Relaxed crystal structures

BiHgO2Cl (P21/m), relaxed in r2SCAN+rVV10:
{"group": "P2_1/m", "cell": {"a": 6.137, "b": 4.202, "c": 7.578, "beta": 100.66}, "sites": [["Bi", "2e", 0.1889, 0.25, 0.4079], ["Hg", "2e", 0.1742, 0.25, 0.9137], ["O", "2e", 0.9436, 0.25, 0.582], ["O", "2e", 0.9877, 0.25, 0.1482], ["Cl", "2e", 0.5387, 0.25, 0.8082]]}

BiCdO2Cl (P21/m), relaxed in r2SCAN+rVV10:
{"group": "P2_1/m", "cell": {"a": 6.035, "b": 4.132, "c": 7.586, "beta": 101.66}, "sites": [["Bi", "2e", 0.193, 0.25, 0.406], ["Cd", "2e", 0.1616, 0.25, 0.9083], ["O", "2e", 0.956, 0.25, 0.5921], ["O", "2e", 0.9876, 0.25, 0.1468], ["Cl", "2e", 0.5448, 0.25, 0.8171]]}

LiBiOCl2 (P4/nmm), relaxed in r2SCAN+rVV10:
{"group": "P4/nmm", "origin": 2, "cell": {"a": 3.843, "c": 12.426}, "sites": [["O", "2a", 0.75, 0.25, 0], ["Bi", "2c", 0.25, 0.25, 0.1024], ["Cl", "2c", 0.25, 0.25, 0.7912], ["Li", "2c", 0.25, 0.25, 0.5889], ["Cl", "2c", 0.25, 0.25, 0.3972]]}

LiBiOCl2 (P4/nmm), relaxed in r2SCAN+rVV10:
{"group": "P4/nmm", "origin": 2, "cell": {"a": 3.935, "c": 12.088}, "sites": [["Li", "2a", 0.75, 0.25, 0], ["Bi", "2c", 0.25, 0.25, 0.3979], ["O", "2b", 0.75, 0.25, 0.5], ["Cl", "2c", 0.25, 0.25, 0.0983], ["Cl", "2c", 0.25, 0.25, 0.712]]}

BiCdO2Cl (R-3m), relaxed in r2SCAN+rVV10:
{"group": "R-3m", "cell": {"a": 3.877, "c": 45.887}, "sites": [["Bi", "6c", 0, 0, 0.3735], ["O", "6c", 0, 0, 0.4174], ["O", "6c", 0, 0, 0.7086], ["Cd", "6c", 0, 0, 0.7714], ["Cl", "6c", 0, 0, 0.135]]}

BiCdO2Cl (C2/m), relaxed in r2SCAN+rVV10:
{"group": "C2/m", "cell": {"a": 6.737, "b": 3.864, "c": 15.356, "beta": 95.72}, "sites": [["Bi", "4i", 0.4121, 0, 0.1199], ["O", "4i", 0.7462, 0, 0.1247], ["O", "4i", 0.4422, 0, 0.252], ["Cd", "4i", 0.7904, 0, 0.3141], ["Cl", "4i", 0.1441, 0, 0.4049]]}

BiHgO2Cl (Cmcm), relaxed in r2SCAN+rVV10:
{"group": "Cmcm", "cell": {"a": 5.722, "b": 11.428, "c": 5.503}, "sites": [["Hg", "4c", 0, 0.4115, 0.25], ["Bi", "4c", 0, 0.1001, 0.25], ["Cl", "4c", 0, 0.7372, 0.25], ["O", "8e", 0.229, 0, 0]]}

BiHgO2Cl (C2/c), relaxed in r2SCAN+rVV10:
{"group": "C2/c", "cell": {"a": 5.977, "b": 11.598, "c": 5.559, "beta": 93.77}, "sites": [["Hg", "4e", 0, 0.4372, 0.25], ["Bi", "4e", 0, 0.1007, 0.25], ["Cl", "4e", 0, 0.7064, 0.25], ["O", "8f", 0.1921, 0.9666, 0.0872]]}

BiHgO2Cl (R-3m), relaxed in r2SCAN+rVV10:
{"group": "R-3m", "cell": {"a": 3.904, "c": 46.166}, "sites": [["Bi", "6c", 0, 0, 0.3728], ["O", "6c", 0, 0, 0.4168], ["O", "6c", 0, 0, 0.7062], ["Hg", "6c", 0, 0, 0.7716], ["Cl", "6c", 0, 0, 0.1359]]}

CaBiO2Cl (R-3m), relaxed in r2SCAN+rVV10:
{"group": "R-3m", "cell": {"a": 3.933, "c": 46.402}, "sites": [["Bi", "6c", 0, 0, 0.3725], ["O", "6c", 0, 0, 0.4157], ["O", "6c", 0, 0, 0.7081], ["Ca", "6c", 0, 0, 0.7698], ["Cl", "6c", 0, 0, 0.1348]]}

LiBi3O6 (R3), relaxed in r2SCAN+rVV10:
{"group": "R3", "cell": {"a": 5.778, "c": 14.366}, "sites": [["Bi", "3a", 0, 0, 0], ["Bi", "3a", 0, 0, 0.4999], ["Li", "3a", 0, 0, 0.2265], ["Bi", "3a", 0, 0, 0.7149], ["O", "9b", 0.6138, 0.0371, 0.947], ["O", "9b", 0.9788, 0.4061, 0.4477]]}

Bi2ZnTiO6 (I4mm), relaxed in r2SCAN+rVV10:
{"group": "I4mm", "cell": {"a": 5.277, "c": 9.392}, "sites": [["Bi", "4b", 0, 0.5, 0], ["Ti", "2a", 0, 0, 0.2995], ["Zn", "2a", 0, 0, 0.7671], ["O", "2a", 0, 0, 0.1108], ["O", "2a", 0, 0, 0.567], ["O", "8c", 0.25, 0.25, 0.357]]}
